Relaxed structures from a DFT study of these cases:
- N in place of one Ru atom in the top plane of the Ru(0001) surface
- N in place of one Ru atom 2.1 Å below the Ru(0001) surface
- N in place of one Ru atom 4.2 Å below the Ru(0001) surface

They can include metastable forms, forms that only their symmetry keeps from distorting, and reference structures, such as a clean host or a free molecule. Many lattices were held, and may come from another functional. Learned potentials proposed many of the starting structures, and made any amorphous part.

A slab (1 N and 53 Ru atoms), relaxed in rev-vdW-DF2 with the first 18 atoms held:
54
Lattice="8.127 0 0 -4.0635 7.0382 0 0 0 24.2" pbc="T T F"
Ru 0 1.564 5.5
Ru 2.709 1.564 5.5
Ru 5.418 1.564 5.5
Ru -1.355 3.91 5.5
Ru 1.354 3.91 5.5
Ru 4.064 3.91 5.5
Ru -2.709 6.256 5.5
Ru 0 6.256 5.5
Ru 2.709 6.256 5.5
Ru 1.355 0.782 7.637
Ru 4.064 0.782 7.637
Ru 6.772 0.782 7.637
Ru 0 3.128 7.637
Ru 2.709 3.128 7.637
Ru 5.418 3.128 7.637
Ru -1.355 5.474 7.637
Ru 1.355 5.474 7.637
Ru 4.064 5.474 7.637
Ru -1.354 3.91 9.747
Ru 0.001 1.564 9.767
Ru 2.706 1.562 9.765
Ru 5.415 1.565 9.754
Ru 1.354 3.907 9.756
Ru 4.064 3.907 9.754
Ru -2.708 6.257 9.767
Ru -0.003 6.257 9.756
Ru 2.708 6.255 9.752
Ru 1.348 0.778 11.926
Ru 4.069 0.783 11.922
Ru 6.759 0.78 11.907
Ru -0.006 3.128 11.923
Ru 2.712 3.132 11.922
Ru 5.411 3.124 11.923
Ru -1.358 5.468 11.923
Ru 1.347 5.47 11.914
Ru 4.055 5.463 11.907
Ru 2.71 1.565 14.046
Ru -1.38 3.895 14.025
Ru -0.008 1.564 14.053
Ru 5.42 1.605 14.069
Ru 1.35 3.898 14.063
Ru 4.099 3.892 14.068
Ru -2.714 6.249 14.053
Ru 2.698 6.25 14.05
Ru -0.013 6.258 14.063
Ru 6.785 0.716 16.093
Ru 1.337 0.771 16.13
Ru 4.052 0.774 16.096
Ru 2.697 3.122 16.096
Ru 1.389 5.494 16.083
Ru 4.013 5.519 16.092
Ru 0.1 3.098 16.18
Ru -1.33 5.575 16.18
N -1.004 4.112 17.232

A slab (1 N and 53 Ru atoms), relaxed in rev-vdW-DF2 with the first 18 atoms held:
54
Lattice="8.127 0 0 -4.0635 7.0382 0 0 0 24.2" pbc="T T F"
Ru 0 1.564 5.5
Ru 2.709 1.564 5.5
Ru 5.418 1.564 5.5
Ru -1.355 3.91 5.5
Ru 1.354 3.91 5.5
Ru 4.064 3.91 5.5
Ru -2.709 6.256 5.5
Ru 0 6.256 5.5
Ru 2.709 6.256 5.5
Ru 1.355 0.782 7.637
Ru 4.064 0.782 7.637
Ru 6.772 0.782 7.637
Ru 0 3.128 7.637
Ru 2.709 3.128 7.637
Ru 5.418 3.128 7.637
Ru -1.355 5.474 7.637
Ru 1.355 5.474 7.637
Ru 4.064 5.474 7.637
Ru 4.064 3.91 9.744
Ru -0.002 1.565 9.756
Ru 2.708 1.561 9.772
Ru 5.419 1.56 9.757
Ru -1.351 3.911 9.757
Ru 1.351 3.911 9.758
Ru -2.707 6.259 9.772
Ru -0.001 6.257 9.753
Ru 2.706 6.259 9.758
Ru 1.352 0.784 11.926
Ru 4.068 0.789 11.918
Ru 6.765 0.781 11.923
Ru -0.003 3.136 11.924
Ru 2.713 3.133 11.893
Ru 5.415 3.13 11.909
Ru -1.358 5.467 11.918
Ru 1.356 5.473 11.936
Ru 4.062 5.468 11.893
Ru -0.007 1.568 14.03
Ru 0.001 6.256 14.045
Ru 2.706 1.567 14.065
Ru 5.414 1.6 14.059
Ru -1.388 3.896 14.06
Ru 1.353 3.914 14.067
Ru 4.107 3.885 14.066
Ru -2.713 6.258 14.065
Ru 2.705 6.256 14.066
Ru 4.038 0.739 16.093
Ru 6.688 0.743 16.146
Ru -0.008 3.222 16.147
Ru 2.749 3.183 16.081
Ru 4.036 5.413 16.081
Ru -1.329 5.518 16.094
Ru 1.347 5.479 16.107
Ru 1.398 0.758 16.168
N -0.038 1.586 17.144

A slab (1 N and 53 Ru atoms), relaxed in rev-vdW-DF2 with the first 18 atoms held:
54
Lattice="8.127 0 0 -4.0635 7.0382 0 0 0 24.2" pbc="T T F"
Ru 0 1.564 5.5
Ru 2.709 1.564 5.5
Ru 5.418 1.564 5.5
Ru -1.355 3.91 5.5
Ru 1.354 3.91 5.5
Ru 4.064 3.91 5.5
Ru -2.709 6.256 5.5
Ru 0 6.256 5.5
Ru 2.709 6.256 5.5
Ru 1.355 0.782 7.637
Ru 4.064 0.782 7.637
Ru 6.772 0.782 7.637
Ru 0 3.128 7.637
Ru 2.709 3.128 7.637
Ru 5.418 3.128 7.637
Ru -1.355 5.474 7.637
Ru 1.355 5.474 7.637
Ru 4.064 5.474 7.637
Ru -0.007 1.561 9.759
Ru 2.712 1.562 9.753
Ru 5.418 1.564 9.784
Ru -1.359 3.909 9.753
Ru 1.356 3.91 9.756
Ru 4.066 3.909 9.753
Ru -2.709 6.256 9.754
Ru -0.001 6.261 9.753
Ru 2.708 6.264 9.76
Ru 1.354 0.775 11.904
Ru 4.08 0.783 11.921
Ru 6.746 0.797 11.924
Ru -0.007 3.132 11.902
Ru 2.711 3.126 11.905
Ru 5.426 3.113 11.921
Ru -1.356 5.475 11.901
Ru 1.348 5.478 11.903
Ru 4.069 5.478 11.904
Ru 2.671 1.542 14.028
Ru 0.014 1.563 14.045
Ru -1.332 3.915 14.041
Ru 1.352 3.911 14.034
Ru 4.063 3.953 14.028
Ru 0.006 6.233 14.042
Ru 2.716 6.243 14.045
Ru -2.728 6.266 14.062
N 4.126 2.308 15.264
Ru 1.296 0.757 16.144
Ru 6.796 0.767 16.066
Ru 0.006 3.12 16.083
Ru -1.36 5.476 16.091
Ru 1.364 5.471 16.084
Ru 4.055 5.535 16.144
Ru 4.101 0.627 16.219
Ru 2.624 3.176 16.219
Ru 5.57 3.172 16.218

A slab (1 N and 53 Ru atoms), relaxed in rev-vdW-DF2 with the first 18 atoms held:
54
Lattice="8.127 0 0 -4.0635 7.0382 0 0 0 24.2" pbc="T T F"
Ru 0 1.564 5.5
Ru 2.709 1.564 5.5
Ru 5.418 1.564 5.5
Ru -1.355 3.91 5.5
Ru 1.354 3.91 5.5
Ru 4.064 3.91 5.5
Ru -2.709 6.256 5.5
Ru 0 6.256 5.5
Ru 2.709 6.256 5.5
Ru 1.355 0.782 7.637
Ru 4.064 0.782 7.637
Ru 6.772 0.782 7.637
Ru 0 3.128 7.637
Ru 2.709 3.128 7.637
Ru 5.418 3.128 7.637
Ru -1.355 5.474 7.637
Ru 1.355 5.474 7.637
Ru 4.064 5.474 7.637
Ru -0.006 1.566 9.749
Ru 2.705 1.561 9.749
Ru -1.348 3.917 9.747
Ru 4.063 3.914 9.749
Ru -0.003 6.246 9.746
Ru -2.714 6.258 9.745
Ru 2.703 6.26 9.749
Ru 5.42 1.562 9.771
Ru 1.354 3.91 9.752
Ru 4.064 0.712 11.921
Ru 1.304 0.764 11.914
Ru 6.771 0.782 11.907
Ru -0.014 3.128 11.926
Ru 2.671 3.149 11.943
Ru 5.478 3.161 11.921
Ru -1.379 5.488 11.924
Ru 1.348 5.485 11.925
Ru 4.053 5.525 11.914
N 4.12 2.312 13.097
Ru 2.609 1.504 14.113
Ru -0.03 1.585 14.067
Ru -1.342 3.938 14.096
Ru 1.309 3.936 14.087
Ru 4.065 4.025 14.113
Ru -0.018 6.23 14.096
Ru -2.748 6.277 14.094
Ru 2.676 6.271 14.067
Ru 6.676 0.837 16.041
Ru 4.045 0.79 16.097
Ru -0.017 3.147 16.132
Ru 5.401 3.138 16.097
Ru 2.669 3.15 16.146
Ru 1.329 5.478 16.132
Ru 1.31 0.808 16.165
Ru -1.378 5.487 16.163
Ru 4.018 5.498 16.165

A slab (1 N and 53 Ru atoms), relaxed in rev-vdW-DF2 with the first 18 atoms held:
54
Lattice="8.127 0 0 -4.0635 7.0382 0 0 0 24.2" pbc="T T F"
Ru 0 1.564 5.5
Ru 2.709 1.564 5.5
Ru 5.418 1.564 5.5
Ru -1.355 3.91 5.5
Ru 1.354 3.91 5.5
Ru 4.064 3.91 5.5
Ru -2.709 6.256 5.5
Ru 0 6.256 5.5
Ru 2.709 6.256 5.5
Ru 1.355 0.782 7.637
Ru 4.064 0.782 7.637
Ru 6.772 0.782 7.637
Ru 0 3.128 7.637
Ru 2.709 3.128 7.637
Ru 5.418 3.128 7.637
Ru -1.355 5.474 7.637
Ru 1.355 5.474 7.637
Ru 4.064 5.474 7.637
Ru 0.003 1.569 9.761
Ru 2.709 1.57 9.751
Ru 5.416 1.569 9.761
Ru -1.354 3.919 9.753
Ru 1.314 3.87 9.773
Ru 4.104 3.87 9.773
Ru -2.675 6.284 9.753
Ru -0.034 6.284 9.753
Ru 2.709 6.282 9.791
N 2.709 4.612 11.012
Ru 1.352 0.813 11.941
Ru 4.067 0.812 11.942
Ru -1.354 5.505 11.944
Ru 6.773 0.835 11.952
Ru -0.052 3.128 11.95
Ru 5.471 3.128 11.95
Ru 1.252 5.535 11.97
Ru 4.167 5.535 11.97
Ru 0.007 1.602 14.076
Ru 5.412 1.602 14.076
Ru 2.71 1.652 14.069
Ru 1.371 3.924 14.082
Ru 4.048 3.924 14.082
Ru -1.354 3.953 14.092
Ru -2.691 6.304 14.094
Ru -0.016 6.304 14.093
Ru 2.71 6.282 14.096
Ru 1.368 0.835 16.131
Ru 4.052 0.835 16.131
Ru 6.774 0.819 16.129
Ru 0.01 3.174 16.129
Ru 2.71 3.174 16.14
Ru 5.41 3.175 16.13
Ru 1.353 5.505 16.13
Ru 4.068 5.505 16.13
Ru -1.353 5.514 16.15

A slab (1 N and 53 Ru atoms), relaxed in rev-vdW-DF2 with the first 18 atoms held:
54
Lattice="8.127 0 0 -4.0635 7.0382 0 0 0 24.2" pbc="T T F"
Ru 0 1.564 5.5
Ru 2.709 1.564 5.5
Ru 5.418 1.564 5.5
Ru -1.355 3.91 5.5
Ru 1.354 3.91 5.5
Ru 4.064 3.91 5.5
Ru -2.709 6.256 5.5
Ru 0 6.256 5.5
Ru 2.709 6.256 5.5
Ru 1.355 0.782 7.637
Ru 4.064 0.782 7.637
Ru 6.772 0.782 7.637
Ru 0 3.128 7.637
Ru 2.709 3.128 7.637
Ru 5.418 3.128 7.637
Ru -1.355 5.474 7.637
Ru 1.355 5.474 7.637
Ru 4.064 5.474 7.637
Ru 2.709 1.527 9.768
Ru -0.018 1.553 9.763
Ru 5.435 1.553 9.763
Ru -1.355 3.907 9.76
Ru 1.322 3.928 9.767
Ru 4.095 3.928 9.768
Ru -2.711 6.257 9.76
Ru 0.002 6.257 9.759
Ru 2.709 6.276 9.763
N 2.708 3.128 10.889
Ru 1.328 0.742 11.943
Ru 4.09 0.743 11.943
Ru 6.772 0.781 11.941
Ru -0.047 3.124 11.943
Ru 5.465 3.124 11.943
Ru -1.355 5.474 11.932
Ru 1.334 5.516 11.943
Ru 4.084 5.516 11.943
Ru 0.005 1.566 14.068
Ru 2.709 1.596 14.055
Ru 5.413 1.567 14.068
Ru -1.355 3.917 14.079
Ru 1.382 3.894 14.055
Ru 4.035 3.894 14.055
Ru -2.702 6.252 14.079
Ru -0.007 6.252 14.079
Ru 2.709 6.25 14.067
Ru 1.366 0.787 16.116
Ru 4.053 0.788 16.116
Ru 6.772 0.782 16.121
Ru 0.01 3.135 16.116
Ru 2.709 3.128 16.118
Ru 5.407 3.135 16.116
Ru -1.354 5.474 16.125
Ru 1.354 5.462 16.116
Ru 4.064 5.462 16.116
